Relaxed structures from a DFT study of these cases:
- bulk polar (Pca21) Hf0.5Zr0.5O2; ordered alloy, stress-free
- bulk rock-salt TiN; stress-free
- a shorted capacitor of polar (Pca21) Hf0.5Zr0.5O2 (001) between Ti-ended TiN(111) electrodes; 8 cation planes thick, ordered alloy, rock-salt TiN strained to fit the film, abrupt single-domain model

They can include metastable forms, forms that only their symmetry keeps from distorting, and reference structures, such as a clean host or a free molecule. Many lattices were held, and may come from another functional. Learned potentials proposed many of the starting structures, and made any amorphous part.

A periodic stack of film and electrode (24 Hf, 30 N, 95 O, 40 Ti and 24 Zr atoms), relaxed in r2SCAN+rVV10 with its third lattice vector free:
213
Lattice="5.2453 0 0 0.0046 15.1053 0 -1.6542 -5.6436 29.9465" pbc="T T T"
Zr 2.637 12.51 0.038
O 0.855 1.431 0.721
O 3.513 5.877 0.688
O 0.886 6.499 0.738
O 3.48 0.78 0.817
O 3.541 10.917 0.809
O 0.901 11.458 0.779
O 4.124 3.43 1.041
O 1.487 3.861 1.059
O 4.15 8.49 1.115
O 1.505 13.886 1.107
O 1.512 8.874 1.217
O 4.179 13.546 1.191
Hf 0.228 2.464 2.402
Zr 2.853 4.841 2.392
Zr 2.863 -0.208 2.487
Hf 0.267 7.511 2.463
Zr 2.874 9.865 2.496
Hf 0.254 12.53 2.464
O 1.955 1.468 3.201
O 4.616 5.844 3.192
O 1.988 6.503 3.209
O 2.009 11.55 3.229
O 4.604 0.832 3.263
O 4.643 10.874 3.264
O 3.898 3.476 3.647
O 1.26 3.829 3.658
O 3.934 8.489 3.711
O 1.289 8.866 3.749
O 3.926 13.528 3.736
O 1.271 13.897 3.714
Hf -0.084 4.813 4.945
Hf -0.088 -0.22 4.996
Zr 2.541 2.46 4.954
Zr 2.543 7.491 5
Hf -0.075 9.845 5.013
Zr 2.549 12.532 5.013
O 3.41 0.769 5.726
O 0.795 1.444 5.745
O 3.418 5.795 5.696
O 0.782 6.484 5.731
O 3.417 10.833 5.735
O 0.793 11.515 5.767
O 4.132 3.443 6.214
O 1.486 3.826 6.217
O 4.123 8.476 6.265
O 1.484 8.858 6.275
O 4.129 13.517 6.276
O 1.483 13.896 6.263
Zr 2.867 -0.213 7.529
Hf 0.246 2.473 7.495
Zr 2.869 4.82 7.496
Hf 0.257 7.504 7.52
Zr 2.873 9.854 7.538
Hf 0.254 12.542 7.534
O 1.989 1.478 8.245
O 4.634 5.823 8.244
O 2.01 6.525 8.227
O 4.62 0.804 8.285
O 4.631 10.864 8.287
O 2.004 11.552 8.261
O 3.929 -1.578 8.809
O 1.288 -1.2 8.799
O 3.929 3.456 8.756
O 1.287 3.835 8.762
O 3.943 8.489 8.802
O 1.295 8.871 8.806
Zr 2.552 2.459 10.031
Hf -0.079 4.813 10.027
Hf -0.085 -0.235 10.058
Zr 2.546 7.503 10.053
Hf -0.077 9.84 10.067
Zr 2.547 12.526 10.071
O 3.402 5.788 10.724
O 3.426 0.777 10.812
O 0.8 1.427 10.82
O 0.79 6.49 10.792
O 3.421 10.831 10.8
O 0.784 11.518 10.816
O 1.482 -1.219 11.323
O 4.13 3.443 11.282
O 1.483 3.811 11.285
O 4.128 8.476 11.347
O 1.488 8.861 11.343
O 4.124 -1.587 11.351
Zr 2.867 4.829 12.545
Zr 2.864 -0.232 12.598
Hf 0.245 2.473 12.559
Hf 0.285 7.517 12.589
Zr 2.902 9.849 12.616
Hf 0.258 12.532 12.607
O -0.597 5.798 13.234
O 2 6.513 13.347
O 2.008 11.561 13.32
O -0.681 0.851 13.445
O 1.935 1.434 13.379
O -0.62 10.868 13.406
O 1.301 -1.157 13.841
O 3.949 3.429 13.797
O 1.331 3.845 13.798
O 3.963 -1.581 13.892
O 3.999 8.454 13.902
O 1.354 8.914 13.891
Hf -0.132 4.777 15.043
Zr 2.5 -2.556 15.131
Zr 2.501 2.459 15.116
Hf -0.145 -0.228 15.171
Zr 2.496 7.544 15.181
Hf -0.131 9.746 15.208
O 3.948 6.25 15.823
O 1.184 11.134 16.026
O 1.281 6.053 16.059
O 3.871 11.221 16.052
O 1.079 1.089 16.225
O 3.719 1.136 16.192
O 3.781 3.72 16.231
O 1.16 -1.474 16.259
O 1.148 3.537 16.262
O 3.885 -1.366 16.437
O 1.12 8.56 16.406
O 3.77 8.703 16.506
Hf -0.081 7.041 17.38
Hf -0.134 -2.78 17.512
Zr 2.419 -0.187 17.462
Hf -0.201 2.485 17.461
Zr 2.563 10.188 17.478
Zr 2.249 4.776 17.647
O 3.51 6.437 18.67
O 0.89 10.858 18.749
O 0.793 -1.22 18.757
O 3.505 3.285 18.775
O 0.803 7.998 18.93
Ti -0.698 4.842 19.835
Ti 1.824 -2.683 19.946
Ti 1.784 3.289 20.017
Ti 1.73 6.393 19.99
Ti -0.877 10.894 20.007
Ti -0.839 -1.151 20.056
Ti 1.666 0.232 20.109
Ti -0.967 1.861 20.123
Ti -0.922 7.846 20.117
Ti 1.669 9.435 20.115
N 2.657 4.836 21.118
N -0.001 6.356 21.139
N 0.003 -2.684 21.16
N 2.619 -1.191 21.195
N -0.051 0.331 21.199
N 2.578 1.794 21.182
N 0.002 3.334 21.156
N 2.584 7.899 21.176
N -0.058 9.4 21.198
N 2.623 10.916 21.18
Ti 0.819 4.865 22.312
Ti 3.503 6.336 22.323
Ti 0.86 -4.183 22.369
Ti 3.438 -2.689 22.357
Ti 0.862 -1.186 22.392
Ti 3.49 0.316 22.392
Ti 0.88 1.825 22.368
Ti 3.483 3.344 22.355
Ti 0.867 7.858 22.355
Ti 3.491 9.417 22.381
N -0.903 -4.185 23.598
N 1.734 -2.689 23.611
N -0.883 -1.187 23.619
N 1.73 0.323 23.628
N -0.898 1.833 23.621
N 1.74 3.329 23.582
N -0.875 4.838 23.573
N 1.741 6.347 23.552
N -0.9 7.873 23.58
N 1.721 9.403 23.593
Ti 2.611 -4.206 24.848
Ti 0.009 3.336 24.828
Ti 2.605 4.84 24.798
Ti -0.006 6.37 24.799
Ti 2.581 7.891 24.8
Ti -0.027 9.388 24.825
Ti -0.016 -2.698 24.852
Ti 2.598 -1.187 24.872
Ti -0.016 0.331 24.881
Ti 2.61 1.821 24.888
N 0.831 -4.203 26.039
N 3.476 3.336 26.047
N 0.89 4.854 25.964
N 3.512 6.362 25.963
N 0.848 7.869 25.988
N 3.446 9.395 26.028
N 3.508 -2.681 26.055
N 0.877 -1.203 26.095
N 3.465 0.331 26.072
N 0.854 1.832 26.058
Ti 1.77 6.339 27.042
Ti -0.87 -1.153 27.142
Ti -0.829 4.847 27.076
Ti -0.889 7.892 27.078
Ti 1.647 9.381 27.141
Ti -0.964 -4.195 27.174
Ti 1.776 -2.743 27.157
Ti 1.736 0.315 27.19
Ti -0.871 1.841 27.21
Ti 1.674 3.369 27.188
O 0.058 6.393 28.242
O 2.681 4.945 28.263
O 2.59 -4.352 28.421
O -0.184 9.324 28.42
O -0.169 3.431 28.525
O 2.478 7.899 28.477
Zr 0.93 -3.234 29.874
Hf 3.548 -0.742 29.907
Zr 0.905 1.84 29.878
Hf 3.58 4.196 29.942
Hf 3.468 9.334 29.85

A periodic stack of film and electrode (24 Hf, 30 N, 95 O, 40 Ti and 24 Zr atoms), relaxed in r2SCAN+rVV10 with its third lattice vector free:
213
Lattice="5.2453 0 0 0.0046 15.1053 0 0.9194 7.491 29.9021" pbc="T T T"
Hf 0.026 10.149 0.056
O 3.572 1.008 0.686
O 0.913 1.676 0.697
O 3.542 6.118 0.67
O 0.941 11.766 0.731
O 3.552 11.155 0.763
O 0.902 6.751 0.867
O 1.533 4.133 1.047
O 4.194 3.708 1.06
O 1.554 14.183 1.109
O 4.181 8.756 1.159
O 1.552 9.129 1.222
O 4.208 13.768 1.203
Hf 0.296 2.742 2.393
Zr 2.894 5.133 2.408
Hf 0.296 7.807 2.516
Zr 2.933 10.145 2.485
Hf 0.317 12.819 2.475
Zr 2.948 15.176 2.453
O 4.673 1.098 3.214
O 2.044 1.761 3.156
O 4.641 6.132 3.218
O 4.709 11.149 3.235
O 2.069 11.842 3.212
O 2.036 6.782 3.254
O 3.955 3.756 3.65
O 1.31 4.112 3.651
O 3.981 8.787 3.742
O 3.997 13.814 3.731
O 1.347 14.199 3.703
O 1.348 9.164 3.762
Zr 2.595 2.747 4.949
Hf 5.21 5.098 4.954
Zr 2.596 7.78 5.022
Hf 5.224 10.137 5.02
Zr 2.604 12.824 5.006
Hf 5.219 15.17 4.988
O 0.84 1.742 5.714
O 3.476 6.086 5.719
O 3.469 11.124 5.723
O 3.465 16.153 5.692
O 0.832 6.772 5.75
O 0.845 11.818 5.75
O 4.18 3.727 6.214
O 1.537 4.115 6.211
O 4.179 8.772 6.28
O 1.535 9.153 6.286
O 4.182 13.805 6.27
O 1.532 14.192 6.253
Hf 0.3 2.76 7.495
Zr 2.916 5.099 7.503
Hf 0.31 7.799 7.53
Zr 2.93 10.156 7.541
Hf 0.314 12.84 7.534
Zr 2.928 15.182 7.519
O 2.07 11.859 8.243
O 2.061 16.884 8.213
O 4.673 6.128 8.261
O 2.053 6.804 8.256
O 4.697 11.151 8.272
O 4.679 16.187 8.255
O 3.983 3.744 8.75
O 1.339 4.128 8.754
O 3.996 8.786 8.809
O 1.353 9.163 8.814
O 3.996 13.816 8.805
O 1.353 14.208 8.797
Zr 2.603 2.724 10.04
Hf 5.227 5.108 10.015
Zr 2.608 7.795 10.059
Hf 5.223 10.134 10.062
Zr 2.598 12.846 10.074
Hf 5.199 15.167 10.064
O 0.813 16.869 10.734
O 3.493 6.116 10.775
O 0.866 6.766 10.837
O 3.483 11.132 10.793
O 0.854 11.812 10.777
O 3.484 16.176 10.824
O 4.174 3.761 11.251
O 1.532 4.125 11.286
O 1.513 14.195 11.328
O 4.201 8.769 11.353
O 1.556 9.153 11.352
O 4.157 13.812 11.359
Zr 2.927 5.111 12.547
Hf 5.534 17.89 12.52
Hf 5.602 7.808 12.603
Zr 2.971 10.142 12.607
Hf 5.556 12.812 12.569
Zr 2.899 15.136 12.693
O 1.994 16.896 13.148
O 2.073 11.832 13.325
O 4.689 6.151 13.372
O 2.06 6.774 13.403
O 4.729 11.098 13.357
O 4.58 16.32 13.513
O 4.024 3.768 13.734
O 1.4 4.092 13.821
O 1.264 14.195 13.826
O 4.079 8.735 13.904
O 1.453 9.172 13.907
O 4.061 13.677 13.873
Hf 5.273 5.053 15.046
Zr 2.676 17.651 14.959
Hf 5.225 10.084 15.139
Zr 2.523 12.943 15.106
Zr 2.626 7.8 15.188
Hf 4.921 15.145 15.169
O 3.91 11.449 16.024
O 1.079 16.545 15.963
O 1.335 6.361 16.081
O 3.975 6.436 16.119
O 1.266 11.473 16.074
O 3.995 19.026 16.138
O 1.073 13.945 16.315
O 1.39 18.938 16.342
O 1.311 8.933 16.44
O 3.983 8.944 16.425
O 3.844 16.563 16.459
O 3.804 13.916 16.578
Zr 2.329 15.339 17.229
Zr 2.667 5.155 17.441
Hf 5.31 7.517 17.393
Hf 5.199 12.501 17.417
Hf 5.222 17.923 17.429
Zr 2.663 10.252 17.539
O 0.869 10.903 18.659
O 3.52 12.142 18.68
O 0.951 16.577 18.682
O 3.503 18.268 18.667
O 0.842 13.735 18.842
O 3.424 15.244 18.945
Ti 4.326 19.807 19.939
Ti 1.679 6.25 19.976
Ti 4.35 10.693 20.013
Ti 1.788 18.293 19.984
Ti 4.28 7.71 20.06
Ti 1.635 9.271 20.052
Ti 1.724 12.22 20.074
Ti 4.325 13.743 20.101
Ti 1.653 15.232 20.129
Ti 4.293 16.766 20.07
N 5.186 6.211 21.097
N 2.525 7.737 21.107
N 5.224 18.287 21.105
N 2.582 19.813 21.122
N 5.158 9.214 21.167
N 2.586 10.715 21.181
N 5.206 12.226 21.171
N 2.564 13.736 21.206
N 5.171 15.255 21.205
N 2.572 16.771 21.166
Ti 3.428 6.203 22.306
Ti 0.819 7.703 22.336
Ti 3.429 9.215 22.348
Ti 0.832 16.782 22.334
Ti 3.453 18.307 22.32
Ti 0.805 19.805 22.287
Ti 0.805 10.727 22.366
Ti 3.454 12.223 22.366
Ti 0.826 13.736 22.395
Ti 3.461 15.262 22.358
N 1.704 18.303 23.546
N 1.69 6.211 23.568
N 4.303 7.709 23.59
N 1.69 9.212 23.596
N 4.322 10.714 23.603
N 1.698 12.221 23.602
N 4.315 13.738 23.604
N 1.691 15.263 23.592
N 4.315 16.785 23.573
N 4.327 19.815 23.551
Ti 5.199 9.205 24.844
Ti 2.57 10.733 24.843
Ti 2.581 13.736 24.83
Ti 5.192 15.27 24.817
Ti 2.544 16.771 24.801
Ti 5.192 18.288 24.795
Ti 2.566 19.816 24.779
Ti 5.19 21.306 24.801
Ti 2.575 7.709 24.851
Ti 5.191 12.235 24.851
N 0.808 7.708 26.029
N 3.424 9.207 26.037
N 3.471 12.216 26.029
N 0.809 13.749 26.018
N 3.409 15.254 26.029
N 0.808 16.783 25.961
N 3.467 18.306 25.978
N 0.86 19.796 25.984
N 3.439 21.314 26.03
N 0.851 10.731 26.06
Ti 1.712 18.255 27.04
Ti 4.348 10.686 27.11
Ti 1.749 12.28 27.128
Ti 1.585 15.276 27.138
Ti 4.343 16.779 27.077
Ti 4.367 19.826 27.079
Ti 4.337 7.701 27.202
Ti 1.705 9.229 27.173
Ti 4.265 13.717 27.151
Ti 1.648 21.319 27.153
O 5.294 18.242 28.244
O 2.55 13.832 28.388
O 5.053 15.343 28.396
O 2.413 16.741 28.482
O 5.103 21.225 28.47
Hf 0.934 7.535 29.846
Zr 3.439 15.208 29.818
Zr 3.558 10.136 29.855
Hf 0.93 12.642 29.882
Zr 3.585 20.314 29.878
